Relaxed structures from a DFT study of Si on N's site next to interstitial O in Si3N4 (P63/m)

They can include metastable forms and reference structures, such as a clean host or a free molecule. Learned potentials proposed many of the starting structures, and made any amorphous part.

A periodic cell (N95OSi73, charge -3), relaxed in r2SCAN:
169
Lattice="0 -13.173 0 11.4081 -6.5865 0 -3.8027 6.5865 11.6245" pbc="T T T"
N 8.614 -15.423 0.686
Si 5.424 -14.675 0.722
Si 9.942 -14.321 0.696
N 5.249 -12.953 0.731
N 1.346 -11.237 0.719
N 8.986 -11.135 0.7
Si -0.229 -10.496 0.741
Si 7.392 -10.481 0.737
N -0.064 -8.769 0.723
N 4.793 -8.76 0.738
N 7.583 -8.764 0.744
Si 1.549 -8.113 0.727
Si 9.194 -8.121 0.732
Si 6.192 -7.732 0.749
N 1.45 -6.389 0.698
N 8.996 -6.397 0.716
N 5.157 -4.594 0.729
Si 3.571 -3.838 0.712
N 1 -2.145 0.712
N 3.835 -2.134 0.653
Si 2.422 -1.151 0.716
N 9.664 -13.377 2.082
N 2.321 -8.793 2.101
N 2.668 -4.14 2.085
N 10.393 -17.655 2.176
Si 7.847 -15.841 2.191
N 6.256 -15.133 2.167
N 2.408 -13.396 2.17
Si 5.206 -12.034 2.195
Si 2.208 -11.675 2.176
Si 9.797 -11.663 2.158
N 3.813 -11.022 2.182
N 6.598 -10.996 2.188
Si 3.957 -9.301 2.173
N 10.036 -8.577 2.176
N 6.16 -6.77 2.193
Si 8.971 -5.453 2.177
Si 6.006 -5.022 2.19
N -0.006 -4.435 2.184
N 7.614 -4.397 2.161
Si 0.235 -2.73 2.178
Si 1.423 -5.526 2.301
O 0.398 -6.863 3.09
Si 10.226 -14.273 3.537
N 8.686 -15.359 3.615
Si 5.395 -14.734 3.63
N 5.249 -12.99 3.635
N 1.366 -11.312 3.636
N 8.997 -11.175 3.638
Si 7.41 -10.496 3.638
N 4.79 -8.803 3.631
N 7.583 -8.774 3.636
Si 1.541 -8.117 3.589
Si 9.198 -8.129 3.631
Si 6.18 -7.741 3.635
N 8.994 -6.404 3.632
N 5.265 -4.438 3.631
Si 3.526 -3.984 3.631
N 3.813 -2.201 3.63
N 0.994 -2.146 3.632
Si 2.437 -1.18 3.632
Si -0.217 -10.611 3.654
N -0.015 -8.962 3.715
Si 2.969 -6.389 3.741
Si 7.861 -2.663 5.047
Si 5.21 -12.035 5.075
Si 2.218 -11.675 5.092
N 3.822 -11.026 5.083
N 6.599 -11 5.085
Si 3.963 -9.303 5.095
N -1.422 -6.803 5.072
N 6.186 -6.772 5.079
Si 8.963 -5.462 5.094
Si 1.545 -5.388 5.128
Si -1.552 -5.083 5.075
Si 6.007 -5.025 5.072
N 0.036 -4.417 5.108
N 7.616 -4.39 5.097
Si 0.24 -2.7 5.092
N -1.373 -1.99 5.09
N 6.264 -1.956 5.092
N 2.416 -0.226 5.097
N -1.014 2.072 5.112
N 2.331 -8.81 5.161
N 2.69 -4.05 5.221
N 8.632 -15.362 6.535
N 5.262 -12.947 6.543
N 8.992 -11.198 6.532
Si -0.213 -10.514 6.531
Si 7.405 -10.504 6.534
N 4.81 -8.769 6.527
N 7.591 -8.784 6.533
Si 1.583 -8.126 6.538
Si 9.191 -8.122 6.535
Si -1.383 -7.742 6.51
Si 6.206 -7.739 6.521
N 5.167 -4.591 6.541
Si 5.443 -1.491 6.544
N 1.358 -11.254 6.551
N -0.019 -8.795 6.568
N 1.429 -6.387 6.612
N 8.98 -6.405 6.553
Si 3.607 -3.809 6.595
N 0.996 -2.126 6.566
N 3.854 -2.113 6.639
Si 2.428 -1.144 6.556
Si 5.188 -12.007 7.987
N 3.798 -10.98 7.983
N 6.59 -10.991 7.992
Si 3.997 -9.261 7.978
N 2.419 -8.565 8.012
N -1.423 -6.787 7.979
N 6.169 -6.79 7.977
Si 1.394 -5.422 8.017
Si -1.588 -5.064 7.985
Si 6.002 -5.06 7.983
N 0.003 -4.38 8.015
N 2.784 -4.37 8.032
N 7.6 -4.397 7.992
Si 0.201 -2.662 8.001
Si 7.829 -2.681 7.983
N -1.394 -1.978 7.996
N 6.256 -1.959 8.003
N 2.394 -0.2 8.02
Si -2.427 1.148 7.994
Si 2.203 1.517 7.999
N -1.027 2.169 7.987
Si 7.389 -10.493 9.448
N 0 -8.769 9.426
N 4.818 -8.784 9.429
N 7.587 -8.774 9.438
Si 1.591 -8.093 9.449
Si -1.383 -7.735 9.43
Si 6.201 -7.74 9.429
N -2.436 -4.612 9.438
N 5.179 -4.596 9.44
Si -2.227 -1.512 9.445
Si 5.398 -1.515 9.444
N -2.394 0.211 9.446
N 5.214 0.209 9.437
N 1.364 1.975 9.446
Si -0.219 2.688 9.431
N -2.779 4.409 9.439
N 1.418 -6.366 9.477
Si 3.594 -3.896 9.471
N 1.001 -2.161 9.462
N 3.802 -2.181 9.482
Si 2.412 -1.151 9.465
Si 5.175 -12.026 10.896
N 3.782 -11.003 10.874
N 6.577 -11.004 10.896
Si 4 -9.292 10.878
N 2.438 -8.554 10.887
N -1.417 -6.785 10.881
N 6.145 -6.782 10.865
Si 1.379 -5.415 10.918
Si -1.608 -5.066 10.897
Si 6.018 -5.05 10.894
N -0.012 -4.387 10.911
N 2.775 -4.388 10.914
N 7.613 -4.39 10.89
Si 0.179 -2.666 10.909
Si 7.819 -2.673 10.896
N -1.412 -1.994 10.883
N 6.228 -1.969 10.894
N 2.362 -0.204 10.916
Si -2.398 1.157 10.921
Si 2.181 1.52 10.909
N -1.02 2.212 10.873
